Relaxed structures: CaMg5As4

In CaMg5As4, every Mg atom was replaced by Be, Zn, Sr or Cd. Each began in the structure of CaMg5As4, and the atoms and the lattice relaxed within its symmetry.

CaBe5As4 (P-3m1), unstable to distortion according to a learned potential, relaxed in PBEsol (our DFT code):
{"group": "P-3m1", "cell": {"a": 3.732, "c": 12.711}, "sites": [["As", "2d", "1/3", "2/3", 0.3914], ["As", "2d", "1/3", "2/3", 0.8496], ["Be", "1b", 0, 0, 0.5], ["Be", "2d", "1/3", "2/3", 0.2081], ["Be", "2d", "1/3", "2/3", 0.6719], ["Ca", "1a", 0, 0, 0]]}

CaBe5As4 (P-3m1), unstable to distortion according to a learned potential, relaxed in LDA (GPAW):
{"group": "P-3m1", "cell": {"a": 3.705, "c": 12.621}, "sites": [["As", "2d", "1/3", "2/3", 0.3911], ["As", "2d", "1/3", "2/3", 0.8502], ["Be", "1b", 0, 0, 0.5], ["Be", "2d", "1/3", "2/3", 0.2076], ["Be", "2d", "1/3", "2/3", 0.6724], ["Ca", "1a", 0, 0, 0]]}

CaZn5As4 (P-3m1), unstable to distortion according to a learned potential, relaxed in LDA (GPAW):
{"group": "P-3m1", "cell": {"a": 3.995, "c": 13.342}, "sites": [["As", "2d", "1/3", "2/3", 0.3919], ["As", "2d", "1/3", "2/3", 0.8668], ["Ca", "1a", 0, 0, 0], ["Zn", "1b", 0, 0, 0.5], ["Zn", "2d", "1/3", "2/3", 0.1985], ["Zn", "2d", "1/3", "2/3", 0.678]]}

CaSr5As4 (P-3m1), relaxed in PBEsol (our DFT code):
{"group": "P-3m1", "cell": {"a": 5.154, "c": 13.403}, "sites": [["As", "2d", "1/3", "2/3", 0.3893], ["As", "2d", "1/3", "2/3", 0.9], ["Ca", "1a", 0, 0, 0], ["Sr", "1b", 0, 0, 0.5], ["Sr", "2d", "1/3", "2/3", 0.1502], ["Sr", "2d", "1/3", "2/3", 0.6624]]}

CaSr5As4 (P-3m1), relaxed in LDA (GPAW):
{"group": "P-3m1", "cell": {"a": 5.115, "c": 13.154}, "sites": [["As", "2d", "1/3", "2/3", 0.3904], ["As", "2d", "1/3", "2/3", 0.8999], ["Ca", "1a", 0, 0, 0], ["Sr", "1b", 0, 0, 0.5], ["Sr", "2d", "1/3", "2/3", 0.15], ["Sr", "2d", "1/3", "2/3", 0.6605]]}

CaCd5As4 (P-3m1), relaxed in LDA (GPAW):
{"group": "P-3m1", "cell": {"a": 4.276, "c": 13.948}, "sites": [["As", "2d", "1/3", "2/3", 0.3923], ["As", "2d", "1/3", "2/3", 0.8823], ["Ca", "1a", 0, 0, 0], ["Cd", "1b", 0, 0, 0.5], ["Cd", "2d", "1/3", "2/3", 0.1895], ["Cd", "2d", "1/3", "2/3", 0.6829]]}

CaCd5As4 (P-3m1), held on the lattice of CaMg5As4, relaxed in LDA (GPAW):
{"group": "P-3m1", "cell": {"a": 4.25, "c": 13.562}, "sites": [["As", "2d", "1/3", "2/3", 0.3937], ["As", "2d", "1/3", "2/3", 0.8847], ["Ca", "1a", 0, 0, 0], ["Cd", "1b", 0, 0, 0.5], ["Cd", "2d", "1/3", "2/3", 0.1885], ["Cd", "2d", "1/3", "2/3", 0.6827]]}
